Relaxed surfaces of BaBi2O6 (P-31m)

Miller indices refer to the conventional cell with roughly a = 5.7 Å, c = 5.8 Å. A slab's termination, or an adsorbate's site, needn't be the most stable one. Unless it was free, the lattice is the bulk crystal's, which may come from another functional.

A (0001) slab (6 Ba, 12 Bi and 36 O atoms), relaxed in r2SCAN+rVV10:
54
Lattice="5.6515 0 0 0 9.7886 0 0 0 32.9446" pbc="T T F"
Ba 0.095 0 8.47
O 1.634 2.787 9.525
O 1.634 7.002 9.525
O 2.291 0 9.59
O 4.975 4.894 9.634
O 4.565 1.816 9.668
O 4.565 7.972 9.668
Bi 2.811 1.657 10.84
Bi 0.012 3.289 10.77
Bi 0.012 6.5 10.77
Bi 2.811 8.131 10.84
O 0.749 4.894 11.95
O 3.447 0 12.004
O 1.058 1.884 12.006
O 3.916 3.046 11.969
O 3.916 6.742 11.969
O 1.058 7.905 12.006
Ba 2.829 4.894 13.642
Ba 5.646 0 13.652
O 2.16 0 15.294
O 4.569 1.872 15.294
O 1.747 3.024 15.295
O 4.991 4.894 15.293
O 1.747 6.765 15.295
O 4.569 7.916 15.294
Bi 2.825 1.631 16.473
Bi 0.001 3.263 16.472
Bi 0.001 6.526 16.472
Bi 2.825 8.157 16.473
O 1.079 1.871 17.65
O 1.079 7.918 17.65
O 3.486 0 17.652
O 3.908 3.022 17.651
O 0.666 4.894 17.651
O 3.908 6.767 17.651
Ba 5.648 0 19.303
Ba 2.831 4.894 19.293
O 1.768 3.011 20.939
O 5.03 4.894 20.94
O 1.768 6.778 20.939
O 2.077 0 20.995
O 4.561 1.848 20.975
O 4.561 7.941 20.975
Bi 0.015 3.237 22.104
Bi 0.015 6.552 22.104
Bi 2.814 1.605 22.175
Bi 2.814 8.183 22.175
O 3.502 0 23.31
O 3.912 3.078 23.276
O 3.912 6.711 23.276
O 1.192 2.107 23.419
O 0.535 4.894 23.355
O 1.192 7.681 23.419
Ba 2.731 4.894 24.475

A (10-11) slab (3 Ba, 6 Bi and 18 O atoms), relaxed in r2SCAN+rVV10:
27
Lattice="5.6515 0 0 2.8257 7.5242 0 0 0 25.6931" pbc="T T F"
O 4.518 0.011 8.005
O 3.432 2.979 8.087
Bi 2.91 1.191 8.718
O 4.649 6.885 8.788
Ba 5.531 4.265 9.187
O 1.044 1.84 9.515
Bi 2.851 7.514 9.733
O 2.197 5.537 10.2
O 3.976 1.046 10.485
O 4.581 4.38 11.648
O 3.552 7.344 11.723
Bi 2.823 5.429 12.216
O 1.744 3.64 12.544
Ba 2.826 1.157 12.847
O 6.733 6.198 13.149
Bi 5.655 4.409 13.477
O 4.926 2.495 13.97
O 3.896 5.459 14.045
O 1.676 1.268 15.208
O 6.28 4.301 15.493
Bi 5.626 2.324 15.96
O 4.608 0.474 16.178
Ba 2.946 5.573 16.506
O 3.829 2.953 16.906
Bi 2.741 1.123 16.975
O 5.046 6.86 17.606
O 1.134 2.303 17.688

A (10-13) slab (6 Ba, 12 Bi and 36 O atoms), relaxed in r2SCAN+rVV10 with the first 20 atoms held:
54
Lattice="5.6515 0 0 2.8257 15.7559 0 0 0 26.4083" pbc="T T F"
O 4.578 15.601 11.407
O 3.9 6.374 11.45
O 1.074 5.279 11.876
Bi 2.826 1.589 12.021
O 7.799 13.867 12.082
Ba 2.826 8.707 12.317
Bi 5.651 0.069 12.612
O 3.504 3.546 12.551
O 4.578 12.134 12.757
O 1.074 1.813 13.226
O 7.403 11.04 13.183
O 3.9 0.718 13.652
Bi 2.826 12.784 13.796
O 4.974 9.306 13.857
Ba 5.651 4.146 14.092
O 3.504 14.741 14.326
Bi 5.651 11.264 14.388
O 1.752 7.573 14.532
O 4.578 6.479 14.958
O 6.725 13.008 15.001
O 3.483 15.323 8.348
O 4.059 14.142 8.371
Bi 2.907 11.298 8.486
O 4.844 7.083 8.631
Bi 5.654 9.07 8.907
Ba 5.75 2.057 9.056
O 1.669 5.264 9.237
O 6.798 11.124 9.459
O 3.26 13.124 9.471
O 4.6 4.269 9.808
O 3.936 9.985 9.777
Bi 5.645 6.107 10.224
O 2.206 2.624 10.324
O 6.365 8.119 10.635
Ba 5.72 13.237 10.611
Bi 2.825 4.661 10.857
O 4.564 0.905 11.005
O 3.913 11.948 15.404
Bi 5.652 8.192 15.552
O 2.112 4.733 15.773
Ba 5.583 15.371 15.797
O 6.271 10.229 16.084
Bi 2.832 6.745 16.185
O 4.541 2.868 16.631
O 3.877 8.584 16.6
O 1.679 1.729 16.949
O 8.043 15.484 16.937
O 6.809 7.588 17.171
Ba 2.727 10.795 17.352
Bi 2.823 3.783 17.502
O 3.633 5.77 17.777
Bi 5.57 1.554 17.923
O 7.244 14.466 18.037
O 7.82 13.285 18.061

A (0001) slab (8 Ba, 16 Bi and 48 O atoms), relaxed in r2SCAN+rVV10 with the first 22 atoms held:
72
Lattice="5.6515 0 0 0 9.7886 0 0 0 38.6595" pbc="T T F"
Bi 2.826 1.631 16.472
Bi 0 3.263 16.472
Bi 0 6.526 16.472
Bi 2.826 8.157 16.472
O 3.504 0 17.676
O 1.074 1.86 17.676
O 3.9 3.034 17.676
O 0.678 4.894 17.676
O 3.9 6.754 17.676
O 1.074 7.929 17.676
Ba 0 0 19.33
Ba 2.826 4.894 19.33
O 2.148 0 20.983
O 4.578 1.86 20.983
O 1.752 3.034 20.983
O 4.974 4.894 20.983
O 1.752 6.754 20.983
O 4.578 7.929 20.983
Bi 2.826 1.631 22.187
Bi 0 3.263 22.187
Bi 0 6.526 22.187
Bi 2.826 8.157 22.187
Ba 0.097 0 8.477
O 1.634 2.787 9.533
O 1.634 7.002 9.533
O 2.29 0 9.6
O 4.977 4.894 9.64
O 4.565 1.815 9.677
O 4.565 7.973 9.677
Bi 2.811 1.658 10.849
Bi 0.012 3.289 10.776
Bi 0.012 6.5 10.776
Bi 2.811 8.131 10.849
O 3.446 0 12.014
O 1.057 1.884 12.014
O 3.916 3.048 11.977
O 0.749 4.894 11.955
O 3.916 6.741 11.977
O 1.057 7.905 12.014
Ba 5.647 0 13.657
Ba 2.828 4.894 13.652
O 2.169 0 15.295
O 4.565 1.881 15.293
O 1.741 3.014 15.295
O 5.001 4.894 15.292
O 1.741 6.774 15.295
O 4.565 7.908 15.293
O 3.477 0 23.368
O 1.085 1.88 23.365
O 3.912 3.014 23.367
O 0.657 4.894 23.365
O 3.912 6.775 23.367
O 1.085 7.909 23.365
Ba 5.649 0 25.008
Ba 2.83 4.894 25.002
O 1.769 3.011 26.646
O 5.031 4.894 26.645
O 1.769 6.778 26.646
O 2.076 0 26.704
O 4.561 1.847 26.683
O 4.561 7.942 26.683
Bi 0.015 3.237 27.811
Bi 0.015 6.552 27.811
Bi 2.814 1.605 27.883
Bi 2.814 8.183 27.883
O 3.501 0 29.019
O 3.912 3.079 28.982
O 3.912 6.709 28.982
O 1.192 2.108 29.127
O 0.536 4.894 29.059
O 1.192 7.681 29.127
Ba 2.729 4.894 30.183
